Relaxed structures: CdSe/CdSe0.5Te0.5 on ZnTe(001)

Each layer is strained to the substrate's lattice, and an alloy is one quasirandom cell.

Bulk CdSe0.5Te0.5, strained in its (001) plane (CdSe0.5Te0.5), relaxed in r2SCAN+rVV10:
{"group": "C2", "cell": {"a": 12.174, "b": 12.174, "c": 13.274, "beta": 90.0}, "sites": [["Cd", "2a", 0, 0.2494, 0], ["Cd", "2a", 0, 0.7618, 0], ["Cd", "2b", 0, 0.2391, 0.5], ["Cd", "2b", 0, 0.7492, 0.5], ["Cd", "4c", 0.0053, 0.0052, 0.7583], ["Cd", "4c", 0.0062, 0.494, 0.7591], ["Cd", "4c", 0.2386, 0.2499, 0.7497], ["Cd", "4c", 0.2442, 0.0061, 0.509], ["Cd", "4c", 0.2446, 0.9947, 0.0087], ["Cd", "4c", 0.25, 0.7505, 0.7674], ["Se", "4c", 0.12, 0.1251, 0.6294], ["Se", "4c", 0.1207, 0.1249, 0.1209], ["Se", "4c", 0.1252, 0.8799, 0.8793], ["Se", "4c", 0.1255, 0.37, 0.8798], ["Te", "4c", 0.125, 0.371, 0.3707], ["Te", "4c", 0.1253, 0.8791, 0.3711], ["Te", "4c", 0.1291, 0.6252, 0.1207], ["Te", "4c", 0.1296, 0.6248, 0.6296]]}

A superlattice of the two layers (48 Cd, 38 Se and 10 Te atoms), relaxed in r2SCAN:
96
Lattice="8.6083 0 0 0 8.6083 0 0 0 38.3776" pbc="T T T"
Cd 8.594 0.003 0.721
Cd -0.001 4.302 0.695
Cd 4.321 0.064 0.784
Cd 4.305 4.242 0.758
Se 2.135 0.013 2.283
Se 6.476 0.012 2.317
Se 2.134 4.29 2.277
Se 6.474 4.29 2.283
Cd 6.458 6.446 3.833
Cd 2.151 6.454 3.821
Cd 2.138 2.152 3.851
Cd 6.47 2.16 3.862
Se 0.003 2.153 5.414
Se 4.301 2.153 5.386
Se 0.004 6.453 5.382
Se 4.301 6.453 5.376
Cd 0.001 4.312 6.947
Cd 4.303 4.306 6.936
Cd 0 8.599 6.944
Cd 4.304 8.605 6.933
Se 2.155 4.304 8.487
Se 6.454 4.304 8.487
Se 2.155 8.605 8.487
Se 6.454 8.605 8.487
Cd 2.152 2.152 10.036
Cd 6.456 2.151 10.038
Cd 2.151 6.454 10.036
Cd 6.457 6.455 10.039
Se 0.002 2.155 11.588
Se 4.302 2.154 11.586
Se 4.302 6.45 11.581
Se 0.002 6.451 11.588
Cd 0.001 4.303 13.147
Cd 4.303 4.306 13.14
Cd 0.008 8.607 13.133
Cd 4.294 8.602 13.125
Se 2.155 4.31 14.699
Se 6.452 4.31 14.693
Se 2.155 8.598 14.691
Se 6.451 8.598 14.656
Cd 2.181 2.148 16.234
Cd 6.425 2.132 16.207
Cd 6.454 6.472 16.238
Cd 2.155 6.455 16.265
Se 8.594 2.122 17.733
Se 4.316 2.129 17.805
Se 4.317 6.481 17.807
Se 8.596 6.476 17.797
Cd 4.386 4.308 19.321
Cd 8.535 4.27 19.262
Cd 0 0.027 19.351
Cd 4.302 8.607 19.408
Se 2.131 0.03 20.936
Se 6.475 0.022 20.928
Se 6.48 4.278 20.936
Te 2.134 4.284 20.972
Cd 6.527 6.456 22.445
Cd 6.459 2.147 22.533
Cd 2.068 6.567 22.574
Cd 2.153 2.053 22.661
Se 4.346 2.103 24.153
Se 8.569 2.115 24.155
Te 4.341 6.495 24.192
Se 8.561 6.5 24.157
Cd 8.603 4.31 25.654
Cd 8.523 0.002 25.776
Cd 4.302 4.191 25.775
Cd 4.402 0.105 25.904
Te 2.118 0.04 27.511
Se 6.503 0.048 27.499
Te 2.11 4.263 27.498
Te 6.493 4.272 27.501
Cd 6.452 6.562 29.107
Cd 6.547 2.061 29.225
Cd 2.162 6.449 29.231
Cd 2.052 2.157 29.351
Se 8.562 2.105 30.949
Te 8.569 6.495 30.946
Te 4.341 2.116 30.956
Te 4.349 6.501 30.96
Cd 8.503 4.205 32.546
Cd 0.002 0.093 32.681
Cd 4.419 4.308 32.682
Cd 4.299 0.007 32.807
Se 6.497 0.045 34.3
Se 2.109 0.054 34.302
Te 2.112 4.265 34.257
Se 6.508 4.259 34.298
Cd 6.577 6.456 35.783
Cd 6.462 2.15 35.929
Cd 2.022 6.538 35.874
Cd 2.154 2.087 36.019
Se 4.331 2.14 37.521
Se 8.587 2.14 37.529
Te 4.324 6.469 37.454
Se 8.577 6.469 37.527
